Relaxed structures: I41/amd TiO2(112) on Pm-3m ScF3(110)

3 cells of TiO2(112) on 4 of ScF3(110), with [11-1] along [1-10]; the film is strained by +4.4% and +0.4% in the plane and −2.6% along its normal. The learned potential PET-MAD placed the film on the substrate, for up to three pairs of terminations. DFT then relaxed up to 6 Å on each side of the interface, with the rest of the substrate held and the rest of the film rigid, and the same atoms of each slab alone.

The interface (84 F, 96 O, 28 Sc and 48 Ti atoms), relaxed in r2SCAN+rVV10:
256
Lattice="0 5.7015 0 -16.1263 0 0 0 0 51.2" pbc="T T F"
F -12.095 0.717 6.662
F -8.063 0.717 6.662
F -4.032 0.717 6.662
F 0 0.717 6.662
Sc -16.121 0.013 8.35
Sc -12.089 0.013 8.35
Sc -8.058 0.013 8.35
Sc -4.026 0.013 8.35
F -14.106 5.467 8.38
F -10.074 5.467 8.38
F -6.043 5.467 8.38
F -2.011 5.467 8.38
F -12.095 4.084 9.581
F -8.064 4.084 9.581
F -4.032 4.084 9.581
F -0.001 4.084 9.581
F -12.093 1.382 9.755
F -8.062 1.382 9.755
F -4.03 1.382 9.755
F 0.001 1.382 9.755
Sc -16.123 2.854 11.141
Sc -12.092 2.854 11.141
Sc -8.06 2.854 11.141
Sc -4.029 2.854 11.141
F -14.108 2.851 11.166
F -10.076 2.851 11.166
F -6.045 2.851 11.166
F -2.013 2.851 11.166
F -12.095 1.425 12.557
F -8.063 1.425 12.557
F -4.032 1.425 12.557
F 0 1.425 12.557
F -12.095 4.276 12.557
F -8.063 4.276 12.557
F -4.032 4.276 12.557
F 0 4.276 12.557
F -14.111 0 13.983
Sc -12.095 0 13.983
F -10.079 0 13.983
Sc -8.063 0 13.983
F -6.047 0 13.983
Sc -4.032 0 13.983
F -2.016 0 13.983
Sc 0 0 13.983
F -12.095 1.425 15.408
F -8.063 1.425 15.408
F -4.032 1.425 15.408
F 0 1.425 15.408
F -12.095 4.276 15.408
F -8.063 4.276 15.408
F -4.032 4.276 15.408
F 0 4.276 15.408
F -14.111 2.851 16.834
Sc -12.095 2.851 16.834
F -10.079 2.851 16.834
Sc -8.063 2.851 16.834
F -6.047 2.851 16.834
Sc -4.032 2.851 16.834
F -2.016 2.851 16.834
Sc 0 2.851 16.834
F -12.095 1.425 18.259
F -8.063 1.425 18.259
F -4.032 1.425 18.259
F 0 1.425 18.259
F -12.095 4.276 18.259
F -8.063 4.276 18.259
F -4.032 4.276 18.259
F 0 4.276 18.259
F -14.111 0 19.684
Sc -12.095 0 19.684
F -10.079 0 19.684
Sc -8.063 0 19.684
F -6.047 0 19.684
Sc -4.032 0 19.684
F -2.016 0 19.684
Sc 0 0 19.684
F -12.095 1.425 21.11
F -8.063 1.425 21.11
F -4.032 1.425 21.11
F 0 1.425 21.11
F -12.095 4.276 21.11
F -8.063 4.276 21.11
F -4.032 4.276 21.11
F 0 4.276 21.11
F -2.019 2.981 22.294
F -10.09 2.848 22.515
Sc -4.019 2.844 22.478
Sc -0.045 2.79 22.501
F -14.129 2.83 22.597
F -6.044 2.825 22.631
Sc -12.101 2.923 22.551
Sc -8.077 2.854 22.585
F -0.492 1.194 23.69
F -3.69 1.401 23.837
F -12.081 4.503 23.903
F -8.086 1.407 24.036
F -3.814 4.077 24.006
F -8.22 4.295 24.01
F -12.034 1.615 24.06
F -0.055 3.845 24.179
F -5.921 5.465 24.245
F -14.359 0.234 24.479
Sc -0.132 5.57 25.145
Sc -4.092 5.673 25.117
Sc -12.586 0.19 25.325
F -2.067 5.276 25.398
Sc -7.58 5.666 25.398
F -5.701 0.787 26.399
F -11.042 0.895 26.398
F -0.211 1.295 26.535
F -6.949 4.013 26.516
F -12.607 4.236 26.489
O -9.313 4.694 26.574
O -8.34 1.539 26.809
O -3.288 1.631 26.799
O -15.188 4.705 26.797
O -13.704 1.647 26.866
O -4.159 4.549 26.857
Ti -8.476 3.309 27.606
Ti -9.648 0.497 27.721
Ti -13.907 3.319 27.697
Ti -3.276 3.168 27.765
Ti -15.008 0.549 27.856
Ti -4.373 0.482 27.964
O -9.849 2.446 28.561
O -15.2 2.477 28.709
O -4.493 2.365 28.817
O -13.809 5.246 28.783
O -8.538 5.179 28.81
O -1.761 3.22 28.945
O -3.13 5.366 28.926
O -11.122 0.334 29.048
O -12.519 3.168 29.031
O -5.867 0.307 29.097
O -0.37 0.357 29.114
O -7.169 3.14 29.06
Ti -11.199 2.075 29.934
Ti -0.482 2.112 29.993
Ti -7.156 4.883 30.023
Ti -12.427 4.96 30.05
Ti -5.935 2.072 30.099
Ti -1.692 4.983 30.055
O -12.551 1.036 30.926
O -1.826 1.075 30.938
O -11.099 3.878 30.907
O -5.769 3.854 30.942
O -0.391 3.874 30.927
O -7.226 1.02 30.957
O -9.869 1.802 31.34
O -15.268 1.803 31.37
O -4.553 1.772 31.419
O -13.793 4.644 31.413
O -8.41 4.625 31.438
O -3.02 4.635 31.437
Ti -13.924 0.733 32.293
Ti -8.548 0.733 32.293
Ti -3.173 0.733 32.293
Ti -15.176 3.582 32.296
Ti -9.801 3.582 32.296
Ti -4.425 3.582 32.296
O -13.823 2.517 33.21
O -8.448 2.517 33.21
O -3.072 2.517 33.21
O -15.276 5.368 33.208
O -9.901 5.368 33.208
O -4.526 5.368 33.208
O -11.139 3.279 33.65
O -5.763 3.279 33.65
O -0.388 3.279 33.65
O -12.588 0.427 33.652
O -7.212 0.427 33.652
O -1.837 0.427 33.652
Ti -12.488 2.212 34.568
Ti -7.113 2.212 34.568
Ti -1.738 2.212 34.568
Ti -11.236 5.064 34.564
Ti -5.861 5.064 34.564
Ti -0.485 5.064 34.564
O -11.136 1.146 35.482
O -5.76 1.146 35.482
O -0.385 1.146 35.482
O -12.589 3.998 35.48
O -7.213 3.998 35.48
O -1.838 3.998 35.48
O -13.826 1.909 35.921
O -8.451 1.909 35.921
O -3.075 1.909 35.921
O -15.275 4.758 35.923
O -9.9 4.758 35.923
O -4.524 4.758 35.923
Ti -15.176 0.841 36.839
Ti -9.801 0.841 36.839
Ti -4.425 0.841 36.839
Ti -13.924 3.693 36.836
Ti -8.548 3.693 36.836
Ti -3.173 3.693 36.836
O -15.276 2.627 37.751
O -9.901 2.627 37.751
O -4.526 2.627 37.751
O -13.823 5.478 37.753
O -8.448 5.478 37.753
O -3.072 5.478 37.753
O -11.139 0.538 38.193
O -5.763 0.538 38.193
O -0.388 0.538 38.193
O -12.588 3.387 38.195
O -7.212 3.387 38.195
O -1.837 3.387 38.195
Ti -11.236 2.323 39.107
Ti -5.861 2.323 39.107
Ti -0.485 2.323 39.107
Ti -12.488 5.172 39.111
Ti -7.113 5.172 39.111
Ti -1.738 5.172 39.111
O -12.606 1.24 40.012
O -7.231 1.24 40.012
O -1.855 1.24 40.012
O -11.116 4.092 40.013
O -5.741 4.092 40.013
O -0.365 4.092 40.013
O -15.285 1.994 40.453
O -9.909 1.994 40.453
O -4.534 1.994 40.453
O -13.814 4.844 40.453
O -8.438 4.844 40.453
O -3.063 4.844 40.453
Ti -14.014 0.937 41.359
Ti -8.639 0.937 41.359
Ti -3.264 0.937 41.359
Ti -15.087 3.788 41.358
Ti -9.711 3.788 41.358
Ti -4.336 3.788 41.358
O -13.794 2.667 42.315
O -8.419 2.667 42.315
O -3.044 2.667 42.315
O -15.304 5.519 42.312
O -9.929 5.519 42.312
O -4.553 5.519 42.312
O -12.688 0.505 42.663
O -7.312 0.505 42.663
O -1.937 0.505 42.663
O -11.034 3.357 42.666
O -5.658 3.357 42.666
O -0.283 3.357 42.666
Ti -12.256 2.461 43.589
Ti -6.881 2.461 43.589
Ti -1.505 2.461 43.589
Ti -11.47 5.312 43.59
Ti -6.095 5.312 43.59
Ti -0.719 5.312 43.59
O -11.257 1.148 44.542
O -5.881 1.148 44.542
O -0.506 1.148 44.542
O -12.468 3.998 44.542
O -7.093 3.998 44.542
O -1.718 3.998 44.542

The strained slab of I41/amd TiO2(112) alone (96 O and 48 Ti atoms), relaxed in r2SCAN+rVV10:
144
Lattice="0 5.7015 0 -16.1263 0 0 0 0 30.72" pbc="T T F"
O -13.973 1.847 6.51
O -8.596 1.847 6.51
O -3.221 1.848 6.51
O -15.131 4.697 6.511
O -9.755 4.697 6.511
O -4.38 4.699 6.51
Ti -14.969 0.54 7.455
Ti -9.593 0.54 7.455
Ti -4.218 0.54 7.455
Ti -14.133 3.391 7.455
Ti -8.758 3.39 7.455
Ti -3.382 3.392 7.455
O -15.334 2.531 8.429
O -9.958 2.53 8.428
O -4.583 2.531 8.428
O -13.767 5.381 8.428
O -8.391 5.382 8.428
O -3.016 5.382 8.428
O -11.141 0.371 8.712
O -5.765 0.371 8.712
O -0.39 0.371 8.712
O -12.585 3.221 8.711
O -7.21 3.221 8.712
O -1.835 3.221 8.712
Ti -11.306 2.083 9.696
Ti -5.931 2.082 9.696
Ti -0.556 2.083 9.696
Ti -12.42 4.933 9.698
Ti -7.045 4.933 9.698
Ti -1.67 4.933 9.698
O -12.587 1.037 10.61
O -7.212 1.037 10.611
O -1.837 1.037 10.61
O -11.139 3.887 10.61
O -5.763 3.887 10.61
O -0.388 3.887 10.61
O -15.295 1.785 11.048
O -9.919 1.784 11.048
O -4.544 1.785 11.048
O -13.807 4.635 11.048
O -8.432 4.635 11.048
O -3.056 4.635 11.048
Ti -13.925 0.712 11.953
Ti -8.55 0.712 11.953
Ti -3.175 0.712 11.953
Ti -15.178 3.562 11.956
Ti -9.802 3.562 11.956
Ti -4.427 3.562 11.956
O -13.825 2.496 12.871
O -8.45 2.496 12.871
O -3.074 2.496 12.871
O -15.278 5.348 12.868
O -9.903 5.348 12.868
O -4.527 5.348 12.868
O -12.589 0.406 13.312
O -7.214 0.406 13.312
O -1.838 0.406 13.312
O -11.14 3.259 13.31
O -5.765 3.259 13.31
O -0.389 3.259 13.31
Ti -12.49 2.191 14.228
Ti -7.114 2.191 14.228
Ti -1.739 2.191 14.228
Ti -11.238 5.043 14.225
Ti -5.862 5.043 14.225
Ti -0.487 5.043 14.225
O -11.137 1.126 15.142
O -5.762 1.126 15.142
O -0.386 1.126 15.142
O -12.59 3.977 15.14
O -7.215 3.977 15.14
O -1.839 3.977 15.14
O -13.828 1.888 15.582
O -8.453 1.888 15.582
O -3.077 1.888 15.582
O -15.277 4.737 15.584
O -9.901 4.737 15.584
O -4.526 4.737 15.584
Ti -15.178 0.821 16.499
Ti -9.802 0.821 16.499
Ti -4.427 0.821 16.499
Ti -13.925 3.673 16.496
Ti -8.55 3.673 16.496
Ti -3.175 3.673 16.496
O -15.278 2.607 17.411
O -9.903 2.607 17.411
O -4.527 2.607 17.411
O -13.825 5.457 17.413
O -8.45 5.457 17.413
O -3.074 5.457 17.413
O -11.14 0.518 17.853
O -5.765 0.518 17.853
O -0.389 0.518 17.853
O -12.589 3.367 17.855
O -7.214 3.367 17.855
O -1.838 3.367 17.855
Ti -11.238 2.302 18.768
Ti -5.862 2.302 18.768
Ti -0.487 2.302 18.768
Ti -12.49 5.152 18.771
Ti -7.114 5.152 18.771
Ti -1.739 5.152 18.771
O -12.608 1.22 19.672
O -7.232 1.22 19.672
O -1.857 1.22 19.672
O -11.118 4.072 19.673
O -5.742 4.072 19.673
O -0.367 4.072 19.673
O -15.286 1.974 20.113
O -9.911 1.974 20.113
O -4.535 1.974 20.113
O -13.815 4.823 20.113
O -8.44 4.823 20.113
O -3.065 4.823 20.113
Ti -14.016 0.917 21.019
Ti -8.641 0.917 21.019
Ti -3.265 0.917 21.019
Ti -15.088 3.767 21.018
Ti -9.713 3.767 21.018
Ti -4.337 3.767 21.018
O -13.796 2.646 21.975
O -8.421 2.646 21.975
O -3.045 2.646 21.975
O -15.306 5.499 21.972
O -9.93 5.499 21.972
O -4.555 5.499 21.972
O -12.69 0.485 22.324
O -7.314 0.485 22.324
O -1.939 0.485 22.324
O -11.035 3.336 22.326
O -5.66 3.336 22.326
O -0.284 3.336 22.326
Ti -12.258 2.44 23.249
Ti -6.882 2.44 23.249
Ti -1.507 2.44 23.249
Ti -11.472 5.292 23.25
Ti -6.096 5.292 23.25
Ti -0.721 5.292 23.25
O -11.258 1.128 24.203
O -5.883 1.128 24.203
O -0.508 1.128 24.203
O -12.47 3.977 24.202
O -7.095 3.977 24.202
O -1.719 3.977 24.202
